Relaxed structures from a DFT study of Ru on Ga's site in GaN (P63mc)

They can include metastable forms and reference structures, such as a clean host or a free molecule. Learned potentials proposed many of the starting structures, and made any amorphous part.

A periodic cell (Ga77N78Ru, charge +1), relaxed in HSE06:
156
Lattice="11.1438 -2.7574 5.1846 -1.592 -8.2721 10.3692 6.3679 -5.5148 -10.3692" pbc="T T T"
N 7.961 -6.436 -8.419
Ga 6.372 -7.315 -7.763
N 9.551 -7.353 -5.823
N 12.735 -7.352 -5.823
N 6.368 -7.349 -5.821
N 4.776 -4.596 -5.824
Ga 6.385 -9.182 -5.185
Ga 9.557 -9.188 -5.181
Ga 4.776 -6.429 -5.177
Ga 7.965 -6.431 -5.181
Ga 11.144 -6.434 -5.185
N 6.365 -9.194 -3.239
N 9.551 -9.192 -3.229
N 12.732 -9.193 -3.232
N 15.919 -9.191 -3.231
N 4.776 -6.435 -3.229
N 7.96 -6.436 -3.23
N 11.141 -6.434 -3.231
N 3.185 -3.677 -3.232
N 6.368 -3.679 -3.232
Ga 4.776 -10.111 -2.591
Ga 7.959 -10.11 -2.592
Ga 11.139 -10.109 -2.588
Ga 14.322 -10.071 -2.578
Ga 6.367 -7.353 -2.592
Ga 9.551 -7.354 -2.589
Ga 12.732 -7.348 -2.592
Ga 15.919 -7.345 -2.592
Ga 4.776 -4.596 -2.593
Ga 7.955 -4.601 -2.591
N 6.367 -12.866 -0.641
N 4.776 -10.111 -0.641
N 7.959 -10.11 -0.639
N 11.143 -10.111 -0.636
N 14.327 -10.107 -0.636
N 3.184 -7.355 -0.64
N 6.368 -7.355 -0.639
N 9.552 -7.353 -0.635
N 12.735 -7.353 -0.638
N 4.777 -4.597 -0.639
N 7.96 -4.597 -0.638
N 11.144 -4.596 -0.637
N 3.184 -1.838 -0.639
Ga 4.776 -11.948 -0.002
Ga 7.959 -11.948 -0.003
Ga 11.136 -11.947 0.003
Ga 14.31 -11.939 -0.001
Ga 3.185 -9.193 -0.002
Ga 6.367 -9.192 -0.002
Ga 9.549 -9.191 0
Ga 12.73 -9.187 0.003
Ga 4.776 -6.435 -0.004
Ga 7.959 -6.436 0
Ga 11.143 -6.435 0.001
Ga 14.328 -6.434 -0.001
Ga 3.19 -3.675 -0.005
Ga 6.367 -3.677 -0.002
Ga 9.55 -3.684 0.002
Ga 1.596 -0.915 -0.006
N 14.331 -11.952 1.945
N 9.551 -14.707 1.953
N 4.776 -11.95 1.952
N 7.96 -11.951 1.952
N 11.144 -11.951 1.955
N 3.183 -9.194 1.952
N 6.366 -9.193 1.953
N 9.551 -9.193 1.959
N 12.737 -9.193 1.955
N 1.593 -6.436 1.953
N 4.775 -6.434 1.952
N 7.959 -6.434 1.959
N 11.144 -6.435 1.96
N 3.183 -3.675 1.951
N 6.367 -3.675 1.953
N 9.552 -3.675 1.954
Ga 6.369 -12.864 2.591
Ga 9.551 -12.869 2.591
Ga 12.736 -12.869 2.591
Ga 4.775 -10.112 2.591
Ga 7.956 -10.114 2.585
Ga 11.146 -10.114 2.587
Ga 14.329 -10.111 2.591
Ga 3.191 -7.36 2.591
Ga 6.364 -7.356 2.585
Ga 9.551 -7.353 2.583
Ga 12.741 -7.355 2.586
Ga 1.629 -4.613 2.607
Ga 4.781 -4.597 2.59
Ga 7.959 -4.591 2.585
Ga 11.144 -4.592 2.586
Ga 3.187 -1.836 2.594
Ga 6.366 -1.837 2.592
N 14.329 -15.625 4.544
N 6.367 -12.869 4.545
N 9.551 -12.868 4.546
N 12.738 -12.868 4.544
N 1.592 -10.111 4.544
N 4.775 -10.111 4.545
N 7.956 -10.113 4.545
N 11.147 -10.113 4.546
N 3.183 -7.354 4.545
N 6.363 -7.355 4.545
N 12.741 -7.356 4.545
N 1.596 -4.598 4.548
N 4.776 -4.596 4.545
N 7.959 -4.591 4.545
N 11.144 -4.591 4.545
N 9.552 -7.353 4.562
Ga 9.551 -9.207 5.144
Ga 7.946 -6.426 5.144
Ga 11.158 -6.427 5.144
Ga 12.736 -14.706 5.181
Ga 7.959 -11.954 5.18
Ga 11.145 -11.955 5.179
Ga 4.775 -11.95 5.183
Ga 3.183 -9.193 5.183
Ga 6.363 -9.194 5.181
Ga 12.74 -9.195 5.18
Ga 1.596 -6.437 5.191
Ga 4.771 -6.433 5.18
Ga 6.364 -3.672 5.18
Ga 9.552 -3.672 5.18
N 12.734 -14.708 7.136
N 7.96 -11.95 7.137
N 11.141 -11.951 7.136
N 3.183 -9.191 7.137
N 6.365 -9.193 7.138
N 9.551 -9.201 7.136
N 1.592 -6.433 7.139
N 4.775 -6.432 7.136
N 7.949 -6.429 7.135
N 11.154 -6.43 7.135
Ru 9.551 -7.352 7.709
Ga 9.551 -12.872 7.779
Ga 12.738 -12.873 7.776
Ga 1.592 -10.111 7.775
Ga 4.766 -10.116 7.777
Ga 7.926 -10.134 7.792
Ga 11.175 -10.135 7.791
Ga 0 -7.352 7.775
Ga 3.179 -7.355 7.778
Ga 6.33 -7.37 7.792
N 4.775 -10.111 9.73
N 7.956 -10.113 9.733
N 11.147 -10.113 9.732
N 3.183 -7.353 9.73
N 6.364 -7.355 9.733
N 9.551 -7.353 9.695
Ga 11.145 -11.957 10.372
Ga 3.183 -9.192 10.368
Ga 6.362 -9.195 10.376
Ga 9.551 -9.212 10.368
N 11.144 -11.948 12.323
N 6.367 -9.192 12.324
N 9.551 -9.188 12.314
Ga 7.959 -10.109 12.96

A periodic cell (Ga77N78Ru, net moment 1 μB), relaxed in HSE06:
156
Lattice="11.1438 -2.7574 5.1846 -1.592 -8.2721 10.3692 6.3679 -5.5148 -10.3692" pbc="T T T"
N 7.96 -6.443 -8.418
Ga 6.367 -7.355 -7.778
N 6.365 -7.352 -5.825
N 9.539 -7.354 -5.825
N 12.696 -7.357 -5.823
N 4.779 -4.595 -5.837
Ga 6.374 -9.188 -5.185
Ga 4.776 -6.434 -5.188
Ga 7.954 -6.432 -5.189
Ga 11.123 -6.434 -5.183
N 6.379 -9.184 -3.235
N 9.554 -9.189 -3.23
N 12.735 -9.192 -3.231
N 15.914 -9.203 -3.229
N 4.777 -6.434 -3.234
N 7.962 -6.428 -3.235
N 11.138 -6.432 -3.229
N 3.187 -3.681 -3.236
N 6.368 -3.678 -3.237
Ga 4.779 -10.076 -2.594
Ga 7.964 -10.109 -2.589
Ga 11.144 -10.111 -2.592
Ga 14.321 -10.117 -2.59
Ga 9.549 -7.351 -2.591
Ga 12.726 -7.355 -2.591
Ga 15.898 -7.365 -2.605
Ga 6.373 -7.346 -2.591
Ga 4.778 -4.597 -2.593
Ga 7.961 -4.592 -2.594
N 6.494 -12.922 -0.655
N 4.795 -9.971 -0.652
N 7.972 -10.105 -0.636
N 11.15 -10.109 -0.638
N 14.328 -10.11 -0.638
N 12.737 -7.352 -0.638
N 3.174 -7.33 -0.638
N 6.388 -7.325 -0.64
N 9.557 -7.349 -0.637
N 4.783 -4.598 -0.64
N 7.967 -4.586 -0.64
N 11.146 -4.595 -0.639
N 3.199 -1.859 -0.641
Ru 4.741 -11.961 -0.058
Ga 7.999 -11.945 0.007
Ga 11.161 -11.947 0.002
Ga 14.331 -11.947 0
Ga 6.396 -9.159 0.008
Ga 9.561 -9.187 0.001
Ga 12.738 -9.189 0.001
Ga 4.781 -6.435 -0.002
Ga 7.971 -6.42 0.001
Ga 11.147 -6.432 0.001
Ga 14.329 -6.434 -0.005
Ga 3.191 -3.687 -0.001
Ga 6.371 -3.676 0
Ga 1.606 -0.941 -0.001
N 4.777 -11.946 1.935
N 9.548 -14.705 1.951
N 7.968 -11.947 1.959
N 11.147 -11.947 1.957
N 14.322 -11.942 1.951
N 3.177 -9.185 1.953
N 6.375 -9.187 1.959
N 9.554 -9.191 1.956
N 12.734 -9.189 1.954
N 1.587 -6.433 1.959
N 4.777 -6.436 1.954
N 7.962 -6.436 1.955
N 11.144 -6.435 1.955
N 3.185 -3.681 1.954
N 6.368 -3.678 1.955
N 9.55 -3.686 1.953
Ga 6.381 -12.879 2.576
Ga 9.557 -12.869 2.595
Ga 12.736 -12.866 2.595
Ga 4.772 -10.093 2.578
Ga 7.963 -10.11 2.596
Ga 11.145 -10.109 2.595
Ga 14.326 -10.104 2.594
Ga 6.37 -7.351 2.596
Ga 9.553 -7.354 2.595
Ga 12.737 -7.352 2.592
Ga 3.183 -7.348 2.592
Ga 1.592 -4.595 2.593
Ga 4.776 -4.598 2.593
Ga 7.956 -4.602 2.597
Ga 11.145 -4.598 2.593
Ga 3.185 -1.843 2.591
Ga 6.359 -1.84 2.594
N 14.18 -15.713 4.541
N 6.366 -12.866 4.534
N 9.549 -12.867 4.55
N 12.732 -12.865 4.548
N 1.594 -10.111 4.545
N 4.774 -10.115 4.536
N 7.96 -10.11 4.55
N 11.141 -10.108 4.549
N 3.184 -7.354 4.545
N 6.361 -7.364 4.549
N 9.551 -7.357 4.549
N 12.734 -7.349 4.547
N 1.593 -4.595 4.545
N 4.77 -4.6 4.546
N 7.936 -4.63 4.549
N 11.143 -4.6 4.546
Ga 12.686 -14.703 5.188
Ga 4.776 -11.95 5.178
Ga 7.957 -11.947 5.183
Ga 11.14 -11.945 5.187
Ga 14.316 -11.926 5.186
Ga 3.184 -9.192 5.182
Ga 6.364 -9.199 5.184
Ga 9.551 -9.193 5.189
Ga 12.729 -9.183 5.188
Ga 7.951 -6.454 5.19
Ga 1.597 -6.432 5.184
Ga 4.775 -6.436 5.185
Ga 11.142 -6.437 5.186
Ga 3.183 -3.677 5.185
Ga 6.361 -3.681 5.183
Ga 9.53 -3.723 5.189
N 12.722 -14.704 7.14
N 7.959 -11.946 7.138
N 11.142 -11.946 7.142
N 3.186 -9.192 7.136
N 6.368 -9.195 7.14
N 9.551 -9.192 7.144
N 1.604 -6.43 7.134
N 4.781 -6.434 7.138
N 7.961 -6.441 7.145
N 11.141 -6.437 7.142
Ga 9.55 -12.867 7.776
Ga 12.734 -12.866 7.776
Ga 1.597 -10.117 7.776
Ga 4.776 -10.113 7.777
Ga 7.961 -10.109 7.783
Ga 11.141 -10.109 7.785
Ga 0.031 -7.37 7.775
Ga 3.192 -7.353 7.779
Ga 6.368 -7.357 7.778
Ga 9.553 -7.357 7.786
N 4.78 -10.112 9.73
N 7.967 -10.106 9.743
N 11.142 -10.108 9.744
N 3.219 -7.354 9.73
N 6.379 -7.354 9.731
N 9.557 -7.356 9.745
Ga 11.145 -11.952 10.367
Ga 7.964 -11.948 10.369
Ga 3.187 -9.192 10.365
Ga 6.367 -9.19 10.369
Ga 9.554 -9.19 10.395
N 11.146 -11.96 12.318
N 6.358 -9.189 12.322
N 9.552 -9.192 12.38
Ga 7.931 -10.127 12.96

A periodic cell (Ga77N78Ru, charge -1, net moment 2 μB), relaxed in HSE06:
156
Lattice="11.1438 -2.7574 5.1846 -1.592 -8.2721 10.3692 6.3679 -5.5148 -10.3692" pbc="T T T"
N 7.983 -6.397 -8.414
Ga 6.385 -7.338 -7.776
N 9.554 -7.352 -5.823
N 6.372 -7.345 -5.82
N 12.734 -7.348 -5.824
N 4.776 -4.597 -5.823
Ga 6.362 -9.197 -5.209
Ga 4.776 -6.44 -5.188
Ga 7.96 -6.435 -5.185
Ga 11.142 -6.43 -5.184
N 6.367 -9.194 -3.234
N 9.547 -9.189 -3.229
N 12.714 -9.155 -3.226
N 15.923 -9.186 -3.233
N 4.773 -6.437 -3.231
N 7.952 -6.446 -3.23
N 11.134 -6.427 -3.231
N 3.183 -3.679 -3.233
N 6.36 -3.682 -3.229
Ga 4.772 -10.114 -2.61
Ga 7.956 -10.11 -2.599
Ga 11.142 -10.111 -2.597
Ga 14.314 -10.094 -2.593
Ga 6.363 -7.362 -2.596
Ga 9.549 -7.353 -2.593
Ga 15.925 -7.357 -2.595
Ga 12.727 -7.336 -2.591
Ga 4.772 -4.6 -2.593
Ga 7.948 -4.612 -2.59
N 6.367 -12.864 -0.643
N 4.776 -10.112 -0.648
N 7.962 -10.108 -0.64
N 11.14 -10.109 -0.638
N 14.323 -10.1 -0.636
N 3.187 -7.355 -0.642
N 6.369 -7.354 -0.638
N 9.551 -7.352 -0.637
N 12.731 -7.346 -0.634
N 4.78 -4.598 -0.641
N 7.957 -4.603 -0.634
N 11.143 -4.597 -0.638
N 3.182 -1.841 -0.636
Ga 14.332 -11.953 -0.026
Ga 4.775 -11.948 -0.005
Ga 7.957 -11.947 -0.002
Ga 11.139 -11.95 -0.003
Ga 6.366 -9.194 -0.007
Ga 9.552 -9.188 0.004
Ga 12.734 -9.19 -0.005
Ga 4.776 -6.435 -0.003
Ga 7.961 -6.439 0.007
Ga 11.139 -6.432 0.006
Ga 14.329 -6.436 -0.001
Ga 3.189 -3.681 0.008
Ga 6.368 -3.678 0
Ga 9.55 -3.677 -0.004
Ga 1.592 -0.914 0.006
N 14.322 -11.948 1.948
N 6.368 -9.193 1.946
N 12.735 -9.192 1.948
N 9.555 -3.678 1.949
N 9.557 -14.702 1.955
N 4.778 -11.944 1.952
N 7.967 -11.937 1.95
N 11.141 -11.949 1.951
N 3.191 -9.194 1.95
N 9.554 -9.183 1.962
N 1.602 -6.44 1.951
N 4.782 -6.435 1.951
N 7.966 -6.438 1.965
N 11.139 -6.436 1.964
N 3.23 -3.677 1.956
N 6.382 -3.675 1.952
Ga 6.377 -12.852 2.593
Ga 9.552 -12.865 2.593
Ga 12.736 -12.867 2.586
Ga 4.779 -10.109 2.591
Ga 7.96 -10.106 2.589
Ga 11.147 -10.112 2.589
Ga 14.325 -10.115 2.586
Ga 3.187 -7.354 2.59
Ga 6.367 -7.357 2.59
Ga 9.554 -7.352 2.628
Ga 12.738 -7.357 2.59
Ga 1.618 -4.594 2.594
Ga 4.797 -4.598 2.597
Ga 7.967 -4.593 2.591
Ga 11.145 -4.592 2.59
Ga 3.184 -1.839 2.588
Ga 6.369 -1.837 2.592
N 14.328 -15.624 4.543
N 6.367 -12.866 4.547
N 9.551 -12.863 4.547
N 12.739 -12.871 4.542
N 1.596 -10.115 4.547
N 4.774 -10.112 4.545
N 7.948 -10.116 4.533
N 11.156 -10.119 4.533
N 3.181 -7.356 4.544
N 6.355 -7.36 4.534
N 12.75 -7.36 4.534
N 7.961 -4.581 4.535
N 11.147 -4.582 4.534
N 9.553 -7.352 4.604
N 1.605 -4.598 4.551
N 4.784 -4.597 4.551
Ga 12.737 -14.707 5.183
Ga 4.775 -11.95 5.185
Ga 11.149 -11.951 5.19
Ga 14.329 -11.951 5.179
Ga 7.956 -11.948 5.193
Ga 3.183 -9.192 5.185
Ga 6.368 -9.191 5.186
Ga 9.553 -9.228 5.198
Ga 12.736 -9.192 5.185
Ga 1.587 -6.434 5.181
Ga 4.771 -6.437 5.191
Ga 7.928 -6.416 5.198
Ga 11.177 -6.416 5.199
Ga 3.188 -3.677 5.185
Ga 6.371 -3.671 5.194
Ga 9.554 -3.678 5.186
N 12.742 -14.714 7.138
N 7.934 -11.983 7.141
N 11.166 -11.985 7.139
N 9.55 -9.395 7.1
N 3.175 -9.196 7.14
N 6.354 -9.197 7.137
N 1.575 -6.435 7.138
N 4.728 -6.435 7.141
N 7.781 -6.334 7.102
N 11.322 -6.335 7.103
Ru 9.552 -7.352 7.691
Ga 9.548 -12.86 7.772
Ga 12.748 -12.88 7.776
Ga 1.588 -10.115 7.779
Ga 4.771 -10.113 7.775
Ga 7.948 -10.129 7.776
Ga 11.152 -10.131 7.776
Ga -0.011 -7.354 7.771
Ga 3.161 -7.355 7.777
Ga 6.341 -7.35 7.777
N 4.772 -10.113 9.731
N 7.95 -10.119 9.733
N 11.148 -10.12 9.732
N 3.176 -7.356 9.732
N 6.354 -7.355 9.734
N 9.551 -7.353 9.758
Ga 9.549 -9.185 10.343
Ga 11.145 -11.951 10.366
Ga 3.182 -9.193 10.371
Ga 6.368 -9.19 10.365
N 11.145 -11.952 12.321
N 6.366 -9.192 12.322
N 9.545 -9.197 12.316
Ga 7.959 -10.111 12.956
